Relaxed surfaces of Hf3Mo6C8 (P-31m)

Miller indices refer to the conventional cell with roughly a = 5.4 Å, c = 7.6 Å. A slab's termination, or an adsorbate's site, needn't be the most stable one. Unless it was free, the lattice is the bulk crystal's, which may come from another functional.

A (11-22) slab (32 C, 12 Hf and 24 Mo atoms), relaxed in r2SCAN:
68
Lattice="9.4475 0 0 0 9.362 0 0 0 21.8213" pbc="T T F"
C 1.636 1.586 7.538
C 4.701 1.634 7.512
C 1.687 4.681 7.474
C 7.64 4.681 7.527
C 4.701 7.728 7.512
C 1.636 7.776 7.538
Hf 9.384 0 7.606
C 7.734 1.546 7.568
Hf 9.366 3.142 7.605
Hf 9.366 6.22 7.605
C 7.734 7.816 7.568
Mo 3.05 3.013 7.742
Mo 3.05 6.349 7.742
Mo 3.278 0 7.791
Mo 6.207 0 7.812
Mo 6.302 2.98 7.81
Mo 6.302 6.382 7.81
C 3.187 3.095 9.718
C 3.187 6.267 9.718
C 3.153 0 9.786
C 9.328 0 9.755
Mo 4.785 1.459 9.804
C 6.256 3.095 9.764
C 9.269 3.106 9.796
Hf 1.473 4.681 9.843
C 6.256 6.267 9.764
C 9.269 6.256 9.796
Mo 4.785 7.903 9.804
Mo 7.719 1.442 9.855
Hf 1.48 1.561 9.851
Mo 7.744 4.681 9.916
Hf 1.48 7.801 9.851
Mo 7.719 7.92 9.855
Mo 4.791 4.681 9.973
Mo 9.295 0 11.848
Mo 6.342 0 11.905
Hf 3.165 0 11.979
C 4.817 1.575 12.025
Hf 3.159 3.12 11.971
Mo 6.367 3.239 11.966
Mo 9.301 3.222 12.017
C 1.485 4.681 12.035
Mo 6.367 6.123 11.966
Mo 9.301 6.14 12.017
Hf 3.159 6.242 11.971
C 4.817 7.787 12.025
C 1.451 1.586 12.103
C 7.83 1.586 12.057
C 4.758 4.681 12.066
C 1.451 7.776 12.103
C 7.83 7.776 12.057
Mo 7.784 1.701 14.011
Mo 1.361 4.681 14.03
Mo 7.879 4.681 14.009
Mo 7.784 7.661 14.011
Mo 1.589 1.668 14.079
Mo 1.589 7.694 14.079
Hf 4.72 1.539 14.216
Hf 4.702 4.681 14.215
Hf 4.72 7.823 14.216
C 2.951 0 14.347
C 6.446 0 14.294
C 9.385 3.047 14.309
C 3.003 3.095 14.284
C 6.352 3.135 14.253
C 6.352 6.227 14.253
C 3.003 6.267 14.284
C 9.385 6.315 14.309

A (11-22) slab with H added as an adsorbate (32 C, 1 H, 12 Hf and 24 Mo atoms), relaxed in r2SCAN with the first 34 atoms held:
69
Lattice="0 9.362 0 -9.4475 0 0 0 0 21.8213" pbc="T T F"
C -7.76 4.681 6.224
C -1.714 1.546 6.318
C -7.812 1.586 6.288
C -4.746 1.634 6.262
C -1.807 4.681 6.277
C -4.746 7.728 6.262
C -7.812 7.776 6.288
C -1.714 7.816 6.318
Hf -0.063 0 6.356
Hf -0.081 3.142 6.355
Hf -0.081 6.22 6.355
Mo -6.17 0 6.541
Mo -6.398 3.013 6.492
Mo -6.398 6.349 6.492
Mo -3.24 0 6.562
Mo -3.145 2.98 6.56
Mo -3.145 6.382 6.56
C -6.294 0 8.536
C -0.12 0 8.505
C -6.26 3.095 8.468
C -3.191 3.095 8.514
C -0.178 3.106 8.546
C -6.26 6.267 8.468
C -3.191 6.267 8.514
C -0.178 6.256 8.546
Mo -1.728 1.442 8.605
Mo -4.662 1.459 8.554
Hf -7.968 1.561 8.601
Hf -7.974 4.681 8.593
Hf -7.968 7.801 8.601
Mo -4.662 7.903 8.554
Mo -1.728 7.92 8.605
Mo -4.656 4.681 8.723
Mo -1.703 4.681 8.666
Mo -0.138 0.001 10.625
Hf -6.278 0 10.729
Mo -3.106 0 10.663
Hf -6.288 3.12 10.723
Mo -3.083 3.239 10.712
Mo -3.083 6.124 10.711
Hf -6.287 6.243 10.723
C -7.995 1.589 10.846
C -4.629 1.576 10.775
C -1.621 1.594 10.798
Mo -0.149 3.228 10.761
C -7.962 4.681 10.784
C -4.689 4.681 10.82
Mo -0.15 6.133 10.761
C -7.995 7.773 10.847
C -4.629 7.786 10.775
C -1.62 7.768 10.799
H -0.098 0.005 12.754
Mo -7.864 1.665 12.829
Mo -1.642 1.685 12.753
Mo -8.098 4.682 12.778
Mo -1.575 4.681 12.751
Mo -7.864 7.697 12.829
Mo -1.642 7.678 12.753
C -3.028 0 13.029
Hf -4.718 1.543 12.967
C -6.441 3.093 13.041
C -3.092 3.136 13.003
C -0.058 3.059 13.046
Hf -4.748 4.681 12.971
C -3.091 6.226 13.003
C -6.44 6.27 13.042
C -0.059 6.303 13.045
Hf -4.718 7.82 12.967
C -6.474 0 13.081

A (11-22) slab with H added as an adsorbate (32 C, 1 H, 12 Hf and 24 Mo atoms), relaxed in r2SCAN with the first 34 atoms held:
69
Lattice="0 9.362 0 -9.4475 0 0 0 0 21.8213" pbc="T T F"
C -7.76 4.681 6.224
C -1.714 1.546 6.318
C -7.812 1.586 6.288
C -4.746 1.634 6.262
C -1.807 4.681 6.277
C -4.746 7.728 6.262
C -7.812 7.776 6.288
C -1.714 7.816 6.318
Hf -0.063 0 6.356
Hf -0.081 3.142 6.355
Hf -0.081 6.22 6.355
Mo -6.17 0 6.541
Mo -6.398 3.013 6.492
Mo -6.398 6.349 6.492
Mo -3.24 0 6.562
Mo -3.145 2.98 6.56
Mo -3.145 6.382 6.56
C -6.294 0 8.536
C -0.12 0 8.505
C -6.26 3.095 8.468
C -3.191 3.095 8.514
C -0.178 3.106 8.546
C -6.26 6.267 8.468
C -3.191 6.267 8.514
C -0.178 6.256 8.546
Mo -1.728 1.442 8.605
Mo -4.662 1.459 8.554
Hf -7.968 1.561 8.601
Hf -7.974 4.681 8.593
Hf -7.968 7.801 8.601
Mo -4.662 7.903 8.554
Mo -1.728 7.92 8.605
Mo -4.656 4.681 8.723
Mo -1.703 4.681 8.666
Mo -0.132 -0.001 10.6
Mo -3.098 0 10.665
Hf -6.287 3.123 10.714
Mo -3.074 3.24 10.713
Mo -3.074 6.122 10.713
Hf -6.287 6.239 10.714
Hf -6.302 0 10.758
C -4.634 1.57 10.777
C -1.616 1.585 10.801
Mo -0.144 3.214 10.752
C -7.962 4.681 10.782
C -4.685 4.681 10.811
Mo -0.143 6.148 10.752
C -4.634 7.792 10.777
C -1.616 7.777 10.801
C -8.001 1.592 10.851
C -8.001 7.77 10.852
Mo -7.904 1.725 12.822
Mo -1.665 1.697 12.753
Mo -8.076 4.68 12.772
Mo -1.572 4.682 12.761
Mo -7.904 7.636 12.823
Mo -1.666 7.666 12.753
Hf -4.693 1.563 12.946
Hf -4.694 7.799 12.946
C -3.005 0 13.04
C -6.448 3.106 13.033
C -3.092 3.14 13.01
Hf -4.744 4.681 12.964
C -3.092 6.222 13.01
C -6.448 6.255 13.033
C -0.069 3.059 13.06
C -0.068 6.304 13.06
C -6.502 0 13.158
H -6.111 0.01 14.222

A (11-22) slab with N added as an adsorbate (32 C, 12 Hf, 24 Mo and 1 N atoms), relaxed in r2SCAN with the first 34 atoms held:
69
Lattice="0 9.362 0 -9.4475 0 0 0 0 21.8213" pbc="T T F"
C -7.76 4.681 6.224
C -1.714 1.546 6.318
C -7.812 1.586 6.288
C -4.746 1.634 6.262
C -1.807 4.681 6.277
C -4.746 7.728 6.262
C -7.812 7.776 6.288
C -1.714 7.816 6.318
Hf -0.063 0 6.356
Hf -0.081 3.142 6.355
Hf -0.081 6.22 6.355
Mo -6.17 0 6.541
Mo -6.398 3.013 6.492
Mo -6.398 6.349 6.492
Mo -3.24 0 6.562
Mo -3.145 2.98 6.56
Mo -3.145 6.382 6.56
C -6.294 0 8.536
C -0.12 0 8.505
C -6.26 3.095 8.468
C -3.191 3.095 8.514
C -0.178 3.106 8.546
C -6.26 6.267 8.468
C -3.191 6.267 8.514
C -0.178 6.256 8.546
Mo -1.728 1.442 8.605
Mo -4.662 1.459 8.554
Hf -7.968 1.561 8.601
Hf -7.974 4.681 8.593
Hf -7.968 7.801 8.601
Mo -4.662 7.903 8.554
Mo -1.728 7.92 8.605
Mo -4.656 4.681 8.723
Mo -1.703 4.681 8.666
Mo -3.138 0 10.556
Mo -0.201 0 10.578
Hf -6.285 0 10.743
Hf -6.285 3.122 10.717
Mo -3.1 3.187 10.716
Hf -6.285 6.239 10.717
Mo -3.1 6.175 10.716
C -4.631 1.565 10.783
Mo -0.172 3.2 10.774
C -7.974 4.681 10.792
C -4.682 4.681 10.809
Mo -0.172 6.162 10.774
C -4.631 7.797 10.783
C -1.612 1.549 10.866
C -7.999 1.585 10.862
C -7.999 7.777 10.862
C -1.612 7.813 10.866
Mo -7.832 1.685 12.827
Mo -1.624 1.779 12.849
Mo -8.066 4.681 12.783
Mo -1.565 4.681 12.76
Mo -1.624 7.583 12.849
Mo -7.832 7.677 12.827
Hf -4.756 1.553 12.988
C -6.426 3.103 13.05
C -3.085 3.162 13
Hf -4.75 4.681 12.957
C -3.085 6.2 13
C -6.426 6.259 13.05
Hf -4.756 7.808 12.988
C -6.489 0 13.083
C -0.046 3.065 13.081
C -0.046 6.297 13.081
C -3.062 0 13.403
N -1.821 0 13.922

A (11-22) slab with N added as an adsorbate (32 C, 12 Hf, 24 Mo and 1 N atoms), relaxed in r2SCAN with the first 34 atoms held:
69
Lattice="0 9.362 0 -9.4475 0 0 0 0 21.8213" pbc="T T F"
C -7.76 4.681 6.224
C -1.714 1.546 6.318
C -7.812 1.586 6.288
C -4.746 1.634 6.262
C -1.807 4.681 6.277
C -4.746 7.728 6.262
C -7.812 7.776 6.288
C -1.714 7.816 6.318
Hf -0.063 0 6.356
Hf -0.081 3.142 6.355
Hf -0.081 6.22 6.355
Mo -6.17 0 6.541
Mo -6.398 3.013 6.492
Mo -6.398 6.349 6.492
Mo -3.24 0 6.562
Mo -3.145 2.98 6.56
Mo -3.145 6.382 6.56
C -6.294 0 8.536
C -0.12 0 8.505
C -6.26 3.095 8.468
C -3.191 3.095 8.514
C -0.178 3.106 8.546
C -6.26 6.267 8.468
C -3.191 6.267 8.514
C -0.178 6.256 8.546
Mo -1.728 1.442 8.605
Mo -4.662 1.459 8.554
Hf -7.968 1.561 8.601
Hf -7.974 4.681 8.593
Hf -7.968 7.801 8.601
Mo -4.662 7.903 8.554
Mo -1.728 7.92 8.605
Mo -4.656 4.681 8.723
Mo -1.703 4.681 8.666
Hf -6.253 0 10.723
Mo -3.092 0 10.661
Hf -6.287 3.12 10.725
Mo -3.106 3.243 10.689
Mo -0.167 3.276 10.749
Mo -3.106 6.119 10.689
Mo -0.167 6.087 10.747
Hf -6.288 6.243 10.725
Mo -0.195 0 10.771
C -7.994 1.594 10.843
C -4.622 1.579 10.771
C -1.629 1.647 10.767
C -7.953 4.681 10.772
C -4.713 4.681 10.833
C -1.63 7.715 10.767
C -7.993 7.769 10.841
C -4.622 7.782 10.772
Mo -1.492 1.681 12.729
Mo -1.605 4.681 12.74
Mo -1.493 7.681 12.73
Mo -7.869 1.629 12.817
Mo -8.124 4.683 12.775
Mo -7.868 7.736 12.816
C -3.051 0 12.961
Hf -4.668 1.55 12.955
C -3.07 3.132 12.995
C -0.045 3.109 13.039
Hf -4.753 4.68 12.984
C -3.071 6.229 12.994
C -0.046 6.254 13.039
Hf -4.668 7.812 12.955
N -0.152 9.359 12.971
C -6.455 0.001 13.067
C -6.441 3.064 13.055
C -6.442 6.3 13.054

A (11-22) slab with N added as an adsorbate (32 C, 12 Hf, 24 Mo and 1 N atoms), relaxed in r2SCAN with the first 34 atoms held:
69
Lattice="0 9.362 0 -9.4475 0 0 0 0 21.8213" pbc="T T F"
C -7.76 4.681 6.224
C -1.714 1.546 6.318
C -7.812 1.586 6.288
C -4.746 1.634 6.262
C -1.807 4.681 6.277
C -4.746 7.728 6.262
C -7.812 7.776 6.288
C -1.714 7.816 6.318
Hf -0.063 0 6.356
Hf -0.081 3.142 6.355
Hf -0.081 6.22 6.355
Mo -6.17 0 6.541
Mo -6.398 3.013 6.492
Mo -6.398 6.349 6.492
Mo -3.24 0 6.562
Mo -3.145 2.98 6.56
Mo -3.145 6.382 6.56
C -6.294 0 8.536
C -0.12 0 8.505
C -6.26 3.095 8.468
C -3.191 3.095 8.514
C -0.178 3.106 8.546
C -6.26 6.267 8.468
C -3.191 6.267 8.514
C -0.178 6.256 8.546
Mo -1.728 1.442 8.605
Mo -4.662 1.459 8.554
Hf -7.968 1.561 8.601
Hf -7.974 4.681 8.593
Hf -7.968 7.801 8.601
Mo -4.662 7.903 8.554
Mo -1.728 7.92 8.605
Mo -4.656 4.681 8.723
Mo -1.703 4.681 8.666
Mo -3.125 0.001 10.628
Mo -0.174 0 10.606
Hf -6.283 3.114 10.725
Mo -3.096 3.195 10.715
Mo -0.157 3.223 10.75
Hf -6.283 6.248 10.725
Mo -3.096 6.166 10.716
Hf -6.262 0 10.757
C -8.003 1.591 10.844
C -4.626 1.564 10.785
C -1.614 1.575 10.826
C -7.962 4.682 10.788
C -4.685 4.681 10.81
Mo -0.159 6.139 10.75
C -8.003 7.772 10.844
C -4.625 7.799 10.785
C -1.614 7.787 10.825
Mo -1.571 4.678 12.749
Mo -7.872 1.677 12.818
Mo -1.625 1.716 12.777
Mo -8.082 4.682 12.779
Mo -1.623 7.64 12.776
Mo -7.869 7.688 12.819
C -6.611 0 13.048
C -3.096 3.132 13.005
Hf -4.74 4.68 12.962
C -3.097 6.229 13.006
Hf -4.747 1.563 13.065
C -6.442 3.092 13.055
C -0.063 3.068 13.056
C -6.443 6.269 13.054
C -0.063 6.292 13.055
Hf -4.747 7.798 13.064
C -2.839 0.005 13.535
N -3.918 9.359 14.291

A (11-22) slab (32 C, 12 Hf and 24 Mo atoms), relaxed in r2SCAN with the first 34 atoms held:
68
Lattice="0 9.362 0 -9.4475 0 0 0 0 21.8213" pbc="T T F"
C -7.76 4.681 6.224
C -1.714 1.546 6.318
C -7.812 1.586 6.288
C -4.746 1.634 6.262
C -1.807 4.681 6.277
C -4.746 7.728 6.262
C -7.812 7.776 6.288
C -1.714 7.816 6.318
Hf -0.063 0 6.356
Hf -0.081 3.142 6.355
Hf -0.081 6.22 6.355
Mo -6.17 0 6.541
Mo -6.398 3.013 6.492
Mo -6.398 6.349 6.492
Mo -3.24 0 6.562
Mo -3.145 2.98 6.56
Mo -3.145 6.382 6.56
C -6.294 0 8.536
C -0.12 0 8.505
C -6.26 3.095 8.468
C -3.191 3.095 8.514
C -0.178 3.106 8.546
C -6.26 6.267 8.468
C -3.191 6.267 8.514
C -0.178 6.256 8.546
Mo -1.728 1.442 8.605
Mo -4.662 1.459 8.554
Hf -7.968 1.561 8.601
Hf -7.974 4.681 8.593
Hf -7.968 7.801 8.601
Mo -4.662 7.903 8.554
Mo -1.728 7.92 8.605
Mo -4.656 4.681 8.723
Mo -1.703 4.681 8.666
Mo -0.151 0 10.596
Hf -6.282 0 10.729
Mo -3.106 0 10.662
Hf -6.288 3.12 10.72
Mo -3.082 3.237 10.717
Mo -3.082 6.125 10.717
Hf -6.288 6.242 10.72
C -4.632 1.575 10.776
C -1.616 1.584 10.809
Mo -0.146 3.22 10.766
C -7.964 4.681 10.785
C -4.687 4.681 10.814
Mo -0.146 6.142 10.766
C -4.632 7.786 10.776
C -1.616 7.778 10.809
C -7.997 1.586 10.852
C -7.997 7.776 10.852
Mo -7.859 1.672 12.827
Mo -1.666 1.699 12.763
Mo -8.09 4.681 12.778
Mo -1.572 4.681 12.758
Mo -7.859 7.689 12.827
Mo -1.666 7.663 12.763
C -3.006 0 13.045
Hf -4.728 1.54 12.966
C -6.446 3.095 13.035
C -3.096 3.136 13.005
Hf -4.744 4.681 12.964
C -3.097 6.226 13.005
C -6.446 6.266 13.035
Hf -4.728 7.822 12.966
C -6.5 0 13.096
C -0.063 3.046 13.057
C -0.063 6.316 13.057

A (11-22) slab (32 C, 12 Hf and 24 Mo atoms), relaxed in HSE06+D4 with the first 34 atoms held:
68
Lattice="0 9.362 0 -9.4475 0 0 0 0 21.8213" pbc="T T F"
C -7.76 4.681 6.224
C -1.714 1.546 6.318
C -7.812 1.586 6.288
C -4.746 1.634 6.262
C -1.807 4.681 6.277
C -4.746 7.728 6.262
C -7.812 7.776 6.288
C -1.714 7.816 6.318
Hf -0.063 0 6.356
Hf -0.081 3.142 6.355
Hf -0.081 6.22 6.355
Mo -6.17 0 6.541
Mo -6.398 3.013 6.492
Mo -6.398 6.349 6.492
Mo -3.24 0 6.562
Mo -3.145 2.98 6.56
Mo -3.145 6.382 6.56
C -6.294 0 8.536
C -0.12 0 8.505
C -6.26 3.095 8.468
C -3.191 3.095 8.514
C -0.178 3.106 8.546
C -6.26 6.267 8.468
C -3.191 6.267 8.514
C -0.178 6.256 8.546
Mo -1.728 1.442 8.605
Mo -4.662 1.459 8.554
Hf -7.968 1.561 8.601
Hf -7.974 4.681 8.593
Hf -7.968 7.801 8.601
Mo -4.662 7.903 8.554
Mo -1.728 7.92 8.605
Mo -4.656 4.681 8.723
Mo -1.703 4.681 8.666
Mo -3.087 0 10.633
Mo -0.135 0 10.571
Hf -6.273 0 10.702
C -4.613 1.573 10.736
Hf -6.274 3.121 10.692
Mo -0.138 3.22 10.727
Mo -3.067 3.253 10.683
Mo -3.067 6.109 10.683
Mo -0.138 6.142 10.727
Hf -6.274 6.241 10.692
C -4.613 7.789 10.736
C -7.991 1.592 10.829
C -1.618 1.589 10.765
C -7.97 4.681 10.763
C -4.669 4.681 10.784
C -7.991 7.77 10.829
C -1.618 7.773 10.765
Mo -1.658 1.707 12.684
Mo -8.103 4.681 12.727
Mo -1.568 4.681 12.688
Mo -1.658 7.655 12.684
Mo -7.859 1.683 12.779
Mo -7.859 7.679 12.779
Hf -4.713 1.538 12.912
C -3.083 3.136 12.941
Hf -4.732 4.681 12.921
C -3.083 6.225 12.941
Hf -4.713 7.824 12.912
C -6.511 0 13.043
C -2.983 0 12.974
C -6.455 3.089 12.986
C -0.062 3.056 12.988
C -6.455 6.273 12.986
C -0.062 6.306 12.988

A (11-22) slab with H added as an adsorbate (32 C, 1 H, 12 Hf and 24 Mo atoms), relaxed in HSE06+D4 with the first 34 atoms held:
69
Lattice="0 9.362 0 -9.4475 0 0 0 0 21.8213" pbc="T T F"
C -7.76 4.681 6.224
C -1.714 1.546 6.318
C -7.812 1.586 6.288
C -4.746 1.634 6.262
C -1.807 4.681 6.277
C -4.746 7.728 6.262
C -7.812 7.776 6.288
C -1.714 7.816 6.318
Hf -0.063 0 6.356
Hf -0.081 3.142 6.355
Hf -0.081 6.22 6.355
Mo -6.17 0 6.541
Mo -6.398 3.013 6.492
Mo -6.398 6.349 6.492
Mo -3.24 0 6.562
Mo -3.145 2.98 6.56
Mo -3.145 6.382 6.56
C -6.294 0 8.536
C -0.12 0 8.505
C -6.26 3.095 8.468
C -3.191 3.095 8.514
C -0.178 3.106 8.546
C -6.26 6.267 8.468
C -3.191 6.267 8.514
C -0.178 6.256 8.546
Mo -1.728 1.442 8.605
Mo -4.662 1.459 8.554
Hf -7.968 1.561 8.601
Hf -7.974 4.681 8.593
Hf -7.968 7.801 8.601
Mo -4.662 7.903 8.554
Mo -1.728 7.92 8.605
Mo -4.656 4.681 8.723
Mo -1.703 4.681 8.666
Mo -3.088 0 10.636
Mo -0.131 0 10.601
Hf -6.27 0 10.702
C -4.613 1.576 10.737
Hf -6.276 3.121 10.695
Mo -0.148 3.23 10.719
Mo -3.07 3.256 10.678
Mo -3.07 6.106 10.678
Mo -0.148 6.132 10.718
Hf -6.276 6.241 10.695
C -4.613 7.786 10.737
C -7.993 1.597 10.823
C -1.624 1.6 10.754
C -7.971 4.681 10.761
C -4.671 4.681 10.789
C -7.993 7.765 10.823
C -1.624 7.762 10.754
H -0.081 0 12.719
Mo -1.635 1.694 12.676
Mo -8.113 4.682 12.725
Mo -1.565 4.68 12.685
Mo -1.635 7.669 12.676
Mo -7.864 1.672 12.779
Mo -7.864 7.69 12.779
Hf -4.704 1.542 12.91
C -3.076 3.139 12.937
Hf -4.734 4.681 12.926
C -3.076 6.223 12.937
Hf -4.704 7.82 12.91
C -6.481 0 13.023
C -3.007 0 12.958
C -6.452 3.085 12.996
C -0.058 3.067 12.974
C -6.451 6.277 12.996
C -0.059 6.295 12.974

A (11-22) slab with N added as an adsorbate (32 C, 12 Hf, 24 Mo and 1 N atoms), relaxed in HSE06+D4 with the first 34 atoms held:
69
Lattice="0 9.362 0 -9.4475 0 0 0 0 21.8213" pbc="T T F"
C -7.76 4.681 6.224
C -1.714 1.546 6.318
C -7.812 1.586 6.288
C -4.746 1.634 6.262
C -1.807 4.681 6.277
C -4.746 7.728 6.262
C -7.812 7.776 6.288
C -1.714 7.816 6.318
Hf -0.063 0 6.356
Hf -0.081 3.142 6.355
Hf -0.081 6.22 6.355
Mo -6.17 0 6.541
Mo -6.398 3.013 6.492
Mo -6.398 6.349 6.492
Mo -3.24 0 6.562
Mo -3.145 2.98 6.56
Mo -3.145 6.382 6.56
C -6.294 0 8.536
C -0.12 0 8.505
C -6.26 3.095 8.468
C -3.191 3.095 8.514
C -0.178 3.106 8.546
C -6.26 6.267 8.468
C -3.191 6.267 8.514
C -0.178 6.256 8.546
Mo -1.728 1.442 8.605
Mo -4.662 1.459 8.554
Hf -7.968 1.561 8.601
Hf -7.974 4.681 8.593
Hf -7.968 7.801 8.601
Mo -4.662 7.903 8.554
Mo -1.728 7.92 8.605
Mo -4.656 4.681 8.723
Mo -1.703 4.681 8.666
Mo -3.139 0 10.538
Mo -0.2 0 10.551
Hf -6.276 0 10.714
C -4.621 1.566 10.741
Hf -6.276 3.122 10.69
Mo -3.098 3.189 10.679
Mo -0.182 3.21 10.735
Hf -6.276 6.239 10.69
Mo -3.098 6.173 10.679
Mo -0.182 6.152 10.735
C -4.621 7.795 10.741
C -7.999 1.587 10.841
C -1.611 1.558 10.803
C -7.983 4.681 10.77
C -4.671 4.681 10.778
C -7.999 7.775 10.841
C -1.611 7.803 10.803
Mo -8.076 4.681 12.73
Mo -1.553 4.681 12.691
Mo -7.831 1.692 12.778
Mo -1.616 1.785 12.762
Mo -1.616 7.577 12.762
Mo -7.831 7.67 12.778
Hf -4.749 1.552 12.934
C -3.068 3.164 12.928
Hf -4.741 4.681 12.91
C -3.068 6.198 12.928
Hf -4.749 7.81 12.934
C -6.493 0 13.033
C -6.435 3.1 13.001
C -0.045 3.071 13.01
C -6.435 6.262 13.001
C -0.046 6.291 13.01
C -3.037 0 13.259
N -1.787 0 13.774

A (11-22) slab with N added as an adsorbate (32 C, 12 Hf, 24 Mo and 1 N atoms), relaxed in HSE06+D4 with the first 34 atoms held:
69
Lattice="0 9.362 0 -9.4475 0 0 0 0 21.8213" pbc="T T F"
C -7.76 4.681 6.224
C -1.714 1.546 6.318
C -7.812 1.586 6.288
C -4.746 1.634 6.262
C -1.807 4.681 6.277
C -4.746 7.728 6.262
C -7.812 7.776 6.288
C -1.714 7.816 6.318
Hf -0.063 0 6.356
Hf -0.081 3.142 6.355
Hf -0.081 6.22 6.355
Mo -6.17 0 6.541
Mo -6.398 3.013 6.492
Mo -6.398 6.349 6.492
Mo -3.24 0 6.562
Mo -3.145 2.98 6.56
Mo -3.145 6.382 6.56
C -6.294 0 8.536
C -0.12 0 8.505
C -6.26 3.095 8.468
C -3.191 3.095 8.514
C -0.178 3.106 8.546
C -6.26 6.267 8.468
C -3.191 6.267 8.514
C -0.178 6.256 8.546
Mo -1.728 1.442 8.605
Mo -4.662 1.459 8.554
Hf -7.968 1.561 8.601
Hf -7.974 4.681 8.593
Hf -7.968 7.801 8.601
Mo -4.662 7.903 8.554
Mo -1.728 7.92 8.605
Mo -4.656 4.681 8.723
Mo -1.703 4.681 8.666
Mo -3.065 0 10.635
Mo -3.105 3.251 10.649
Mo -3.105 6.109 10.649
Hf -6.25 0 10.698
C -4.606 1.578 10.733
C -1.634 1.66 10.733
Hf -6.279 3.122 10.696
Mo -0.17 3.283 10.708
C -7.965 4.681 10.748
Mo -0.169 6.078 10.708
Hf -6.279 6.239 10.697
C -1.634 7.702 10.733
C -4.606 7.783 10.732
Mo -0.215 9.361 10.745
C -7.993 1.6 10.82
C -4.703 4.681 10.802
C -7.992 7.762 10.821
Mo -1.469 1.671 12.663
Mo -8.152 4.68 12.722
Mo -1.604 4.681 12.67
Mo -1.466 7.69 12.663
Mo -7.864 1.629 12.77
Mo -7.863 7.733 12.771
C -3.031 0 12.903
N -0.144 0 12.92
Hf -4.646 1.549 12.9
C -3.053 3.136 12.924
Hf -4.739 4.68 12.936
C -3.052 6.226 12.924
Hf -4.644 7.811 12.899
C -6.474 -0.001 13.018
C -6.455 3.049 13.008
C -0.051 3.11 12.97
C -6.454 6.312 13.008
C -0.05 6.251 12.97
